Relaxed structures from a DFT study of these cases:
- tetrakis(dimethylamido)molybdenum adsorbed on β-Si3N4(0001) with 6.0 OH and 6.0 NH per nm²
- the reaction O-H* + Mo(NMe2)4 → O-Mo(NMe2)3* + HNMe2 (Mo(NMe2)4 = tetrakis(dimethylamido)molybdenum) on β-Si3N4(0001) with 6.0 OH and 6.0 NH per nm²
- the reaction N-H* + Mo(NMe2)4 → N-Mo(NMe2)3* + HNMe2 (Mo(NMe2)4 = tetrakis(dimethylamido)molybdenum) on β-Si3N4(0001) with 6.0 OH and 6.0 NH per nm²

They can include metastable forms and reference structures, such as a clean host or a free molecule. Learned potentials proposed many of the starting structures, and made any amorphous part.

A slab (C8H60MoN64O9Si45), relaxed in r2SCAN+rVV10 with the first 60 atoms held:
187
Lattice="13.1581 0 0 -6.5791 11.3953 0 0 0 30" pbc="T T F"
H 10.907 0.976 6
H 6.859 1.361 6
H 1.971 1.461 6
H 4.328 4.775 6
H 0.28 5.159 6
H 8.55 5.26 6
H -2.251 8.573 6
H 6.859 8.958 6
H 1.971 9.058 6
H 4.546 1.866 6.36
H -0.657 2.727 6.36
H 9.268 3.005 6.359
H -2.033 5.664 6.36
H 5.922 6.525 6.36
H 2.69 6.803 6.359
H 4.546 9.463 6.36
H -0.657 10.323 6.36
H -3.89 10.602 6.359
N 8.772 0 7.197
Si 10.487 0.212 7.197
Si 7.731 1.378 7.197
Si 1.52 2.207 7.197
N -0.203 2.392 7.197
N 4.609 2.426 7.197
N 8.752 2.779 7.197
N 2.193 3.798 7.197
Si 3.908 4.011 7.197
Si 1.152 5.177 7.197
Si 8.099 6.006 7.197
N -1.97 6.225 7.197
N 6.376 6.19 7.197
N 2.173 6.577 7.197
N -4.386 7.597 7.197
Si -2.672 7.809 7.197
Si 7.731 8.975 7.197
Si 1.52 9.804 7.197
N -0.203 9.989 7.197
N 4.609 10.023 7.197
N -4.406 10.375 7.197
N 4.386 0 8.649
N 10.985 1.02 8.649
N 1.97 1.372 8.649
N 6.782 1.406 8.649
Si 5.059 1.591 8.649
Si -1.152 2.42 8.649
Si 9.251 3.586 8.649
N -2.193 3.798 8.649
N 4.406 4.818 8.649
N 0.203 5.205 8.649
N 8.549 5.171 8.649
Si -1.52 5.39 8.649
Si 5.427 6.218 8.649
Si 2.672 7.384 8.649
N 4.386 7.597 8.649
N -2.173 8.617 8.649
N 1.97 8.969 8.649
N 6.782 9.003 8.649
Si 5.059 9.188 8.649
Si -1.152 10.017 8.649
Si -3.908 11.183 8.649
N 8.771 0 10.118
Si 10.492 0.198 10.098
Si 7.739 1.39 10.098
Si 1.505 2.209 10.097
N -0.221 2.396 10.1
N 4.613 2.409 10.099
N 8.765 2.79 10.099
N 2.193 3.799 10.119
Si 3.913 3.997 10.098
Si 1.161 5.19 10.098
Si 8.084 6.008 10.098
N -1.966 6.206 10.1
N 6.358 6.197 10.099
N 2.187 6.59 10.101
N -4.386 7.597 10.119
Si -2.665 7.795 10.098
Si 7.74 8.988 10.098
Si 1.503 9.806 10.098
N -0.222 9.995 10.102
N 4.614 10.006 10.101
N -4.393 10.389 10.102
N 10.993 0.996 11.548
N 1.945 1.378 11.547
N 6.797 1.427 11.548
N 4.415 4.798 11.546
N 0.22 5.227 11.548
N 8.524 5.172 11.546
N 6.8 9.022 11.548
Si 5.076 1.588 11.564
Si -1.162 2.402 11.565
Si 9.245 3.602 11.562
Si -1.5 5.382 11.562
Si 5.415 6.206 11.563
Si 2.665 7.405 11.566
N -2.161 8.59 11.55
N 1.94 8.974 11.55
Si 5.08 9.189 11.568
Si -1.167 10.003 11.567
Si -3.918 11.201 11.569
N 4.383 0 11.667
N -2.192 3.795 11.662
N 4.386 7.601 11.668
Si 10.464 0.228 13.015
Si 7.728 1.362 13.014
Si 1.542 2.223 13.011
N -0.162 2.411 12.969
N 4.572 2.452 12.964
N 8.754 2.736 12.967
Si 3.892 4.026 13.013
Si 1.15 5.16 13.016
Si 8.117 6.011 13.014
N -2.01 6.235 12.968
N 6.414 6.213 12.968
N 2.173 6.538 12.972
Si -2.685 7.812 13.015
Si 7.733 8.947 13.014
Si 1.533 9.816 13.017
N -0.171 10.015 12.975
N 4.574 10.052 12.975
N -4.411 10.329 12.975
N 8.767 0.001 13.135
N 2.194 3.805 13.137
N -4.382 7.591 13.138
H 4.121 1.832 13.637
H 9.523 2.641 13.63
H -0.477 3.106 13.644
H -2.475 5.615 13.63
H 2.943 6.444 13.635
H 6.113 6.927 13.631
H 4.116 9.431 13.642
H -0.48 10.724 13.641
H -3.651 10.258 13.652
H 8.45 4.234 14.247
H -1.314 8.994 14.249
H 1.881 0.48 14.321
O 10.878 1.115 14.322
O 6.765 1.317 14.329
O 2.095 1.424 14.319
H 11.81 1.381 14.326
H 6.035 1.954 14.294
O 4.343 4.899 14.317
O 0.172 5.116 14.322
H 5.263 5.202 14.25
O 8.641 5.183 14.319
H -0.558 5.753 14.251
H 1.87 8.042 14.254
O -2.224 8.664 14.325
O 6.747 8.869 14.313
O 2.062 8.991 14.323
H 6.045 9.537 14.283
H 4.166 0.103 15.161
H 0.087 0.09 15.418
H 4.138 2.49 15.859
H 0.234 2.483 16.024
C -2.242 11.206 16.214
H -1.157 11.053 16.321
H -2.743 10.252 16.385
C 6.596 11.239 16.492
H 7.066 10.267 16.644
H 5.522 11.149 16.718
C 4.42 2.123 16.857
H 5.518 2.092 16.908
N 3.851 0.817 17.136
C 0.09 2.169 17.069
N 0.648 0.851 17.318
H -0.99 2.185 17.276
H 4.064 2.854 17.586
H 0.573 2.911 17.707
Mo 2.307 0.541 18.282
H -3.023 8.388 18.768
H 7.617 8.425 18.867
H -2.163 9.934 18.886
N -4.254 10.098 18.892
C -3.036 9.382 19.237
H 6.828 9.984 19.169
C 7.725 9.396 19.371
N 2.397 1.735 19.807
H 4.492 1.761 19.882
H 0.321 1.804 20.09
H -2.94 9.232 20.322
C 3.637 2.05 20.496
H 7.773 9.199 20.452
C 1.238 2.067 20.619
H 3.71 3.128 20.697
H 1.21 3.144 20.836
H 3.713 1.533 21.463
H 1.246 1.54 21.585

A slab (C6H53MoN63O9Si45), relaxed in r2SCAN+rVV10 with the first 60 atoms held:
177
Lattice="13.1581 0 0 -6.5791 11.3953 0 0 0 30" pbc="T T F"
H 10.907 0.976 6
H 6.859 1.361 6
H 1.971 1.461 6
H 4.328 4.775 6
H 0.28 5.159 6
H 8.55 5.26 6
H -2.251 8.573 6
H 6.859 8.958 6
H 1.971 9.058 6
H 4.546 1.866 6.36
H -0.657 2.727 6.36
H 9.269 3.005 6.359
H -2.033 5.664 6.36
H 5.922 6.525 6.36
H 2.689 6.803 6.359
H 4.546 9.463 6.36
H -0.657 10.323 6.36
H -3.89 10.602 6.359
N 8.772 0 7.197
Si 10.487 0.212 7.197
Si 7.731 1.379 7.197
Si 1.52 2.207 7.197
N -0.203 2.392 7.197
N 4.609 2.426 7.197
N 8.752 2.779 7.197
N 2.193 3.798 7.197
Si 3.908 4.011 7.197
Si 1.152 5.177 7.197
Si 8.099 6.006 7.197
N -1.97 6.225 7.197
N 6.376 6.191 7.197
N 2.173 6.577 7.197
N -4.386 7.597 7.197
Si -2.672 7.809 7.197
Si 7.731 8.975 7.197
Si 1.52 9.804 7.197
N -0.203 9.989 7.197
N 4.609 10.023 7.197
N -4.406 10.375 7.197
N 4.386 0 8.649
N 10.985 1.02 8.649
N 1.97 1.372 8.649
N 6.783 1.406 8.649
Si 5.059 1.591 8.649
Si -1.152 2.42 8.649
Si 9.251 3.586 8.649
N -2.193 3.799 8.649
N 4.406 4.818 8.649
N 0.203 5.205 8.649
N 8.549 5.171 8.649
Si -1.52 5.389 8.649
Si 5.427 6.218 8.649
Si 2.672 7.384 8.649
N 4.386 7.597 8.649
N -2.173 8.617 8.649
N 1.97 8.969 8.649
N 6.782 9.003 8.649
Si 5.059 9.188 8.649
Si -1.152 10.017 8.649
Si -3.908 11.183 8.649
Si 10.487 0.201 10.099
Si 7.738 1.389 10.097
Si 1.509 2.212 10.096
N -0.218 2.394 10.101
N 4.616 2.411 10.099
N 8.76 2.791 10.097
N 2.194 3.803 10.121
Si 3.914 3.999 10.099
Si 1.16 5.191 10.1
Si 8.084 6.007 10.098
N -1.965 6.204 10.102
N 6.359 6.198 10.099
N 2.19 6.589 10.098
N -4.385 7.595 10.12
Si -2.664 7.792 10.097
Si 7.74 8.986 10.099
Si 1.503 9.804 10.097
N -0.223 9.991 10.1
N 4.617 10.01 10.101
N -4.393 10.388 10.1
N 2.187 11.392 10.116
N 10.964 1.008 11.546
N 1.98 1.393 11.54
N 6.797 1.429 11.548
N 1.938 8.966 11.547
Si 5.076 1.588 11.561
Si -1.163 2.396 11.567
Si 9.245 3.601 11.559
N 4.422 4.794 11.551
N 0.221 5.228 11.553
N 8.517 5.17 11.55
Si -1.499 5.375 11.565
Si 5.414 6.21 11.561
Si 2.67 7.401 11.561
N -2.164 8.588 11.55
N 6.803 9.022 11.554
Si 5.081 9.196 11.569
Si -1.166 9.999 11.561
Si -3.911 11.209 11.558
N 10.962 3.793 11.656
N 4.39 7.604 11.664
N -2.19 11.393 11.663
N -0.141 2.389 12.927
Si 10.47 0.235 13.019
Si 7.729 1.356 13.012
Si 1.538 2.218 13.011
N 4.572 2.443 12.973
N 8.757 2.733 12.972
Si 3.896 4.023 13.019
Si 1.148 5.15 13.024
Si 8.115 6.015 13.014
N -2.014 6.235 12.971
N 6.411 6.227 12.971
N 2.19 6.523 12.962
Si -2.688 7.813 13.015
Si 7.736 8.963 13.017
Si 1.533 9.808 13.009
N -0.174 10.01 12.97
N 4.572 10.061 12.962
N -4.4 10.338 12.969
N -4.386 7.596 13.143
N 2.181 11.387 13.141
N 2.201 3.799 13.162
H 4.088 1.822 13.622
H 9.548 2.615 13.606
H -2.478 5.611 13.631
H 2.962 6.429 13.62
H 6.103 6.943 13.627
H -3.626 10.244 13.626
H -0.472 10.736 13.621
H 4.204 9.433 13.672
H -0.63 2.537 13.803
H 1.86 0.432 14.215
H 6.007 1.957 14.215
H 8.466 4.217 14.194
H 5.284 5.206 14.219
H -0.556 5.812 14.199
H 1.863 8.013 14.209
H -1.312 9.004 14.219
O 10.926 1.123 14.286
O 6.743 1.329 14.318
O 2.062 1.378 14.314
O 4.371 4.888 14.322
O 0.187 5.201 14.339
O 8.628 5.17 14.316
O -2.224 8.681 14.319
O 2.029 8.966 14.32
O 6.795 8.913 14.352
H 6.233 9.686 14.508
H 4.867 8.675 16.048
H 0.619 3.563 16.132
H -1.588 4.514 16.076
H 3.542 9.838 16.072
Mo 11.104 0.921 16.225
H 8.237 0.227 16.325
H 0.842 1.869 16.6
C 4.471 9.549 16.58
N 5.431 10.654 16.593
N -1.144 2.533 16.667
H 10.177 3.575 16.659
C 0.282 2.776 16.816
C -1.917 3.767 16.806
H 7.148 9.474 16.897
C 6.631 10.333 17.343
H -5.85 11.186 17.34
C 8.376 0.518 17.368
N 9.724 1.006 17.58
H 7.636 1.299 17.593
H 4.209 9.236 17.599
H 0.508 3.104 17.84
H -1.783 4.199 17.807
H 1.574 11.049 18.011
H 6.391 10.077 18.385
C 9.964 1.369 18.968
H 10.977 1.751 19.095
H 9.257 2.144 19.294
H 9.836 0.506 19.637

A slab (C6H53MoN63O9Si45), relaxed in r2SCAN+rVV10 with the first 60 atoms held:
177
Lattice="13.1581 0 0 -6.5791 11.3953 0 0 0 30" pbc="T T F"
H 10.907 0.976 6
H 6.859 1.361 6
H 1.971 1.461 6
H 4.328 4.775 6
H 0.28 5.159 6
H 8.55 5.26 6
H -2.251 8.573 6
H 6.859 8.958 6
H 1.971 9.058 6
H 4.546 1.866 6.36
H -0.657 2.727 6.36
H 9.268 3.005 6.359
H -2.033 5.664 6.36
H 5.922 6.525 6.36
H 2.69 6.803 6.359
H 4.546 9.463 6.36
H -0.657 10.323 6.36
H -3.89 10.602 6.359
N 8.772 0 7.197
Si 10.487 0.212 7.197
Si 7.731 1.378 7.197
Si 1.52 2.207 7.197
N -0.203 2.392 7.197
N 4.609 2.426 7.197
N 8.752 2.779 7.197
N 2.193 3.798 7.197
Si 3.908 4.011 7.197
Si 1.152 5.177 7.197
Si 8.099 6.006 7.197
N -1.97 6.225 7.197
N 6.376 6.19 7.197
N 2.173 6.577 7.197
N -4.386 7.597 7.197
Si -2.672 7.809 7.197
Si 7.731 8.975 7.197
Si 1.52 9.804 7.197
N -0.203 9.989 7.197
N 4.609 10.023 7.197
N -4.406 10.375 7.197
N 4.386 0 8.649
N 10.985 1.02 8.649
N 1.97 1.372 8.649
N 6.782 1.406 8.649
Si 5.059 1.591 8.649
Si -1.152 2.42 8.649
Si 9.251 3.586 8.649
N -2.193 3.798 8.649
N 4.406 4.818 8.649
N 0.203 5.205 8.649
N 8.549 5.171 8.649
Si -1.52 5.39 8.649
Si 5.427 6.218 8.649
Si 2.672 7.384 8.649
N 4.386 7.597 8.649
N -2.173 8.617 8.649
N 1.97 8.969 8.649
N 6.782 9.003 8.649
Si 5.059 9.188 8.649
Si -1.152 10.017 8.649
Si -3.908 11.183 8.649
Si 10.486 0.201 10.099
Si 7.738 1.39 10.097
Si 1.508 2.212 10.096
N -0.218 2.394 10.101
N 4.616 2.411 10.099
N 8.76 2.791 10.097
N 2.194 3.803 10.121
Si 3.914 3.999 10.099
Si 1.16 5.191 10.101
Si 8.084 6.007 10.098
N -1.965 6.204 10.102
N 6.358 6.198 10.1
N 2.19 6.589 10.099
N -4.385 7.595 10.12
Si -2.665 7.792 10.097
Si 7.74 8.986 10.1
Si 1.503 9.804 10.097
N -0.223 9.992 10.1
N 4.617 10.01 10.101
N -4.394 10.388 10.101
N 2.187 11.392 10.117
N 10.963 1.009 11.545
N 1.979 1.393 11.54
N 6.796 1.429 11.549
N 1.937 8.966 11.547
Si 5.076 1.588 11.561
Si -1.163 2.397 11.567
Si 9.245 3.601 11.559
N 4.421 4.795 11.551
N 0.221 5.228 11.553
N 8.517 5.171 11.55
Si -1.5 5.375 11.565
Si 5.414 6.21 11.562
Si 2.67 7.401 11.562
N -2.164 8.588 11.55
N 6.803 9.021 11.555
Si 5.081 9.196 11.57
Si -1.167 9.999 11.561
Si -3.912 11.208 11.559
N 10.962 3.793 11.657
N 4.389 7.604 11.664
N -2.191 11.393 11.663
N -0.141 2.389 12.927
Si 10.47 0.235 13.018
Si 7.728 1.356 13.013
Si 1.539 2.219 13.01
N 4.573 2.444 12.973
N 8.756 2.734 12.972
Si 3.896 4.023 13.019
Si 1.147 5.15 13.025
Si 8.115 6.016 13.014
N -2.014 6.236 12.971
N 6.411 6.226 12.971
N 2.188 6.524 12.963
Si -2.689 7.813 13.015
Si 7.734 8.964 13.019
Si 1.533 9.809 13.009
N -0.174 10.011 12.97
N 4.572 10.063 12.959
N -4.4 10.339 12.971
N -4.387 7.597 13.142
N 2.181 11.388 13.141
N 2.201 3.799 13.161
H 4.088 1.823 13.622
H 9.547 2.617 13.607
H -2.478 5.611 13.631
H 2.961 6.43 13.621
H 6.102 6.942 13.628
H -3.623 10.241 13.625
H -0.473 10.737 13.621
H 4.222 9.436 13.679
H -0.629 2.544 13.803
H 1.867 0.43 14.207
H 6.007 1.957 14.216
H 8.466 4.219 14.196
H 5.284 5.206 14.22
H -0.557 5.807 14.204
H 1.861 8.013 14.209
H -1.313 9.005 14.218
O 10.925 1.122 14.285
O 6.744 1.33 14.319
O 2.064 1.377 14.312
O 4.371 4.888 14.322
O 0.187 5.196 14.341
O 8.629 5.172 14.316
O -2.225 8.682 14.318
O 2.026 8.966 14.321
O 6.798 8.91 14.357
H 6.264 9.693 14.555
H 4.871 8.643 16.04
H 3.551 9.812 16.049
H 0.627 3.518 16.137
H -1.575 4.481 16.113
Mo 11.107 0.891 16.221
H 8.261 0.137 16.302
H 0.844 1.818 16.583
C 4.474 9.52 16.567
N 5.438 10.62 16.588
N -1.136 2.494 16.689
H 10.196 3.556 16.734
C 0.294 2.726 16.817
C -1.892 3.736 16.851
H 7.145 9.437 16.934
C 8.376 0.463 17.338
C 6.62 10.298 17.365
H -5.858 11.149 17.375
H 7.623 1.24 17.523
N 9.715 0.976 17.559
H 4.199 9.209 17.584
H 0.538 3.04 17.842
H -1.723 4.166 17.848
H 1.573 11.012 18.003
H 6.357 10.046 18.403
C 9.924 1.376 18.942
H 10.931 1.77 19.077
H 9.203 2.153 19.233
H 9.789 0.53 19.629

A slab (C6H53MoN63O9Si45), relaxed in r2SCAN+rVV10 with the first 60 atoms held:
177
Lattice="13.1581 0 0 -6.5791 11.3953 0 0 0 30" pbc="T T F"
H 10.907 0.976 6
H 6.859 1.361 6
H 1.971 1.461 6
H 4.328 4.775 6
H 0.28 5.159 6
H 8.55 5.26 6
H -2.251 8.573 6
H 6.859 8.958 6
H 1.971 9.058 6
H 4.546 1.866 6.36
H -0.657 2.727 6.36
H 9.269 3.005 6.359
H -2.033 5.664 6.36
H 5.922 6.525 6.36
H 2.689 6.803 6.359
H 4.546 9.463 6.36
H -0.657 10.323 6.36
H -3.89 10.602 6.359
N 8.772 0 7.197
Si 10.487 0.212 7.197
Si 7.731 1.379 7.197
Si 1.52 2.207 7.197
N -0.203 2.392 7.197
N 4.609 2.426 7.197
N 8.752 2.779 7.197
N 2.193 3.798 7.197
Si 3.908 4.011 7.197
Si 1.152 5.177 7.197
Si 8.099 6.006 7.197
N -1.97 6.225 7.197
N 6.376 6.191 7.197
N 2.173 6.577 7.197
N -4.386 7.597 7.197
Si -2.672 7.809 7.197
Si 7.731 8.975 7.197
Si 1.52 9.804 7.197
N -0.203 9.989 7.197
N 4.609 10.023 7.197
N -4.406 10.375 7.197
N 4.386 0 8.649
N 10.985 1.02 8.649
N 1.97 1.372 8.649
N 6.783 1.406 8.649
Si 5.059 1.591 8.649
Si -1.152 2.42 8.649
Si 9.251 3.586 8.649
N -2.193 3.799 8.649
N 4.406 4.818 8.649
N 0.203 5.205 8.649
N 8.549 5.171 8.649
Si -1.52 5.389 8.649
Si 5.427 6.218 8.649
Si 2.672 7.384 8.649
N 4.386 7.597 8.649
N -2.173 8.617 8.649
N 1.97 8.969 8.649
N 6.782 9.003 8.649
Si 5.059 9.188 8.649
Si -1.152 10.017 8.649
Si -3.908 11.183 8.649
Si 10.487 0.202 10.101
Si 7.738 1.389 10.096
Si 1.509 2.211 10.098
N -0.219 2.393 10.102
N 4.616 2.41 10.099
N 8.761 2.79 10.097
N 2.194 3.802 10.12
Si 3.914 3.998 10.098
Si 1.16 5.19 10.1
Si 8.084 6.007 10.097
N -1.965 6.204 10.102
N 6.359 6.198 10.098
N 2.188 6.589 10.097
N -4.385 7.596 10.122
Si -2.664 7.792 10.098
Si 7.741 8.988 10.096
Si 1.503 9.804 10.097
N -0.223 9.991 10.101
N 4.613 10.009 10.1
N -4.392 10.389 10.1
N 2.188 11.393 10.116
N 1.98 1.392 11.543
N 6.797 1.429 11.547
N 4.423 4.793 11.55
N 8.517 5.171 11.549
N 1.94 8.968 11.548
N 6.799 9.026 11.545
N 10.971 1.002 11.552
Si 5.076 1.586 11.561
Si -1.161 2.395 11.57
Si 9.246 3.601 11.557
N 0.222 5.228 11.553
Si -1.498 5.375 11.565
Si 5.414 6.208 11.559
Si 2.667 7.399 11.561
N -2.164 8.587 11.552
Si 5.077 9.191 11.565
Si -1.165 9.997 11.564
Si -3.911 11.207 11.561
N 10.962 3.792 11.655
N 4.387 7.602 11.661
N -2.189 11.392 11.665
N -0.14 2.396 12.928
Si 10.475 0.233 13.03
Si 7.731 1.353 13.009
Si 1.538 2.22 13.014
N 4.575 2.443 12.974
N 8.759 2.732 12.971
Si 3.898 4.023 13.019
Si 1.15 5.148 13.025
Si 8.111 6.014 13.014
N -2.015 6.235 12.97
N 6.409 6.227 12.967
N 2.189 6.523 12.962
Si -2.689 7.812 13.017
Si 7.734 8.957 13.006
Si 1.534 9.809 13.012
N -0.172 10.006 12.975
N 4.568 10.045 12.977
N -4.402 10.332 12.966
N 2.185 11.387 13.135
N 2.205 3.799 13.158
N 8.771 7.594 13.152
H 4.089 1.823 13.623
H 9.555 2.609 13.598
H -2.478 5.609 13.629
H 2.962 6.429 13.62
H 6.108 6.951 13.619
H 4.096 9.418 13.628
H -3.634 10.248 13.632
H -0.472 10.728 13.629
H -0.618 2.557 13.809
H 6.004 1.956 14.2
H 8.459 4.209 14.173
H 5.284 5.211 14.218
H -0.543 5.817 14.209
H 1.884 8.022 14.223
H -1.312 8.998 14.23
H 6.029 9.582 14.221
H 1.832 0.447 14.254
O 10.941 1.115 14.292
O 6.742 1.33 14.311
O 2.055 1.389 14.327
O 4.373 4.889 14.32
O 0.194 5.197 14.343
O 8.616 5.162 14.312
O -2.225 8.677 14.323
O 6.739 8.919 14.301
O 2.058 8.974 14.318
H -1.898 4.565 15.66
H 9.978 3.396 15.997
Mo 11.078 1.095 16.25
H 8.108 1.508 16.432
C 10.914 3.825 16.389
H 5.237 8.838 16.356
H 7.354 9.97 16.406
H 0.834 0.337 16.647
N -1.252 2.779 16.595
H 0.455 3.996 16.61
H 3.736 9.737 16.666
N 5.487 10.918 16.692
C 4.79 9.654 16.935
C -6.244 10.812 16.951
C -0.04 3.242 17.233
H -2.5 4.344 17.321
H 0.644 2.407 17.378
C 8.339 1.32 17.481
N 9.727 0.943 17.635
H 7.675 0.514 17.824
H 4.854 9.379 17.996
H -6.059 10.65 18.023
H 8.093 2.218 18.068
H -0.256 3.695 18.211
C 10.076 0.691 19.024
H 11.127 0.409 19.111
H 2.886 11.274 19.44
H 9.91 1.581 19.648

A slab (C6H53MoN63O9Si45), relaxed in r2SCAN+rVV10 with the first 60 atoms held:
177
Lattice="13.1581 0 0 -6.5791 11.3953 0 0 0 30" pbc="T T F"
H 10.907 0.976 6
H 6.859 1.361 6
H 1.971 1.461 6
H 4.328 4.775 6
H 0.28 5.159 6
H 8.55 5.26 6
H -2.251 8.573 6
H 6.859 8.958 6
H 1.971 9.058 6
H 4.546 1.866 6.36
H -0.657 2.727 6.36
H 9.269 3.005 6.359
H -2.033 5.664 6.36
H 5.922 6.525 6.36
H 2.689 6.803 6.359
H 4.546 9.463 6.36
H -0.657 10.323 6.36
H -3.89 10.602 6.359
N 8.772 0 7.197
Si 10.487 0.212 7.197
Si 7.731 1.379 7.197
Si 1.52 2.207 7.197
N -0.203 2.392 7.197
N 4.609 2.426 7.197
N 8.752 2.779 7.197
N 2.193 3.798 7.197
Si 3.908 4.011 7.197
Si 1.152 5.177 7.197
Si 8.099 6.006 7.197
N -1.97 6.225 7.197
N 6.376 6.191 7.197
N 2.173 6.577 7.197
N -4.386 7.597 7.197
Si -2.672 7.809 7.197
Si 7.731 8.975 7.197
Si 1.52 9.804 7.197
N -0.203 9.989 7.197
N 4.609 10.023 7.197
N -4.406 10.375 7.197
N 4.386 0 8.649
N 10.985 1.02 8.649
N 1.97 1.372 8.649
N 6.783 1.406 8.649
Si 5.059 1.591 8.649
Si -1.152 2.42 8.649
Si 9.251 3.586 8.649
N -2.193 3.799 8.649
N 4.406 4.818 8.649
N 0.203 5.205 8.649
N 8.549 5.171 8.649
Si -1.52 5.389 8.649
Si 5.427 6.218 8.649
Si 2.672 7.384 8.649
N 4.386 7.597 8.649
N -2.173 8.617 8.649
N 1.97 8.969 8.649
N 6.782 9.003 8.649
Si 5.059 9.188 8.649
Si -1.152 10.017 8.649
Si -3.908 11.183 8.649
N 8.772 0 10.115
Si 10.491 0.195 10.094
Si 7.742 1.387 10.086
Si 1.505 2.206 10.097
N -0.22 2.398 10.098
N 4.606 2.406 10.098
N 8.767 2.788 10.095
N 2.191 3.797 10.123
Si 3.912 3.995 10.097
Si 1.16 5.189 10.097
Si 8.085 6.01 10.097
N -1.965 6.209 10.1
N 6.357 6.194 10.101
N 2.188 6.586 10.1
N -4.383 7.596 10.121
Si -2.658 7.807 10.103
Si 7.74 8.985 10.097
Si 1.494 9.805 10.096
N -0.227 9.995 10.124
N 4.616 10.005 10.098
N -4.397 10.386 10.096
N 10.997 0.994 11.543
N 1.943 1.368 11.545
N 6.791 1.432 11.527
N 0.219 5.222 11.549
N 8.513 5.168 11.548
N 1.965 8.98 11.537
N 6.796 9.02 11.547
Si 5.068 1.567 11.552
Si -1.169 2.406 11.556
Si 9.242 3.602 11.555
N 4.418 4.781 11.555
Si -1.503 5.388 11.562
Si 5.41 6.198 11.563
Si 2.661 7.406 11.562
N -2.165 8.598 11.554
Si 5.075 9.18 11.559
Si -3.904 11.189 11.558
N 10.962 3.799 11.659
N 4.384 7.591 11.665
Si -1.12 10.001 11.662
N -2.193 11.386 11.66
Si 10.469 0.213 13.002
Si 7.735 1.338 12.966
Si 1.526 2.208 13.006
N -0.176 2.419 12.966
N 4.571 2.42 12.98
N 8.754 2.722 12.957
Si 3.893 4.005 13.02
Si 1.154 5.149 13.012
Si 8.101 6.003 13.015
N -2.021 6.236 12.973
N 6.397 6.205 12.978
N 2.172 6.529 12.97
Si -2.71 7.813 12.997
Si 7.724 8.952 13.014
Si 1.482 9.81 12.993
N 4.577 10.038 12.97
N -4.402 10.326 12.971
N 8.752 7.583 13.141
N -0.184 9.997 13.095
N 2.193 11.389 13.122
N 2.195 3.785 13.151
H 4.063 1.789 13.604
H 9.531 2.613 13.609
H -0.471 3.145 13.619
H -2.501 5.612 13.621
H 2.942 6.445 13.634
H 6.105 6.939 13.625
H 4.065 9.423 13.604
H -3.614 10.202 13.61
H 5.928 1.932 14.044
H 1.891 0.394 14.144
H -1.368 9.099 14.081
H 11.837 1.407 14.221
H 8.451 4.207 14.205
H 5.268 5.206 14.214
H -0.577 5.718 14.218
H 5.995 9.542 14.205
O 10.924 1.085 14.312
O 2.027 1.349 14.299
O 6.721 1.381 14.26
O 4.363 4.865 14.326
O 0.161 5.09 14.309
O 8.623 5.159 14.314
H 1.904 8.088 14.292
O -2.269 8.722 14.266
O 6.737 8.921 14.315
O 2.128 9.03 14.297
H -0.014 7.749 14.954
Mo -0.186 10.797 15.455
C -0.112 7.792 16.036
N 4.767 0.241 16.073
H 3.648 2.03 16.069
H 5.408 2.259 16.054
H 9.115 1.728 16.183
H -3.891 11.291 16.2
H -0.964 7.16 16.32
H -2.886 9.826 16.273
C 4.602 1.642 16.441
H 3.327 10.778 16.406
N 7.901 0.03 16.484
H 7.4 2.078 16.486
H 0.787 7.346 16.487
N -0.304 9.159 16.48
C -2.954 10.867 16.576
C 8.223 1.422 16.749
H 2.156 9.525 16.837
C 2.404 10.574 16.963
H 4.596 1.744 17.535
H -2.992 10.926 17.671
H 8.45 1.554 17.814
C -0.49 9.172 17.926
H 2.602 10.781 18.023
H -1.391 8.612 18.211
H -0.584 10.195 18.287
H 0.36 8.698 18.437
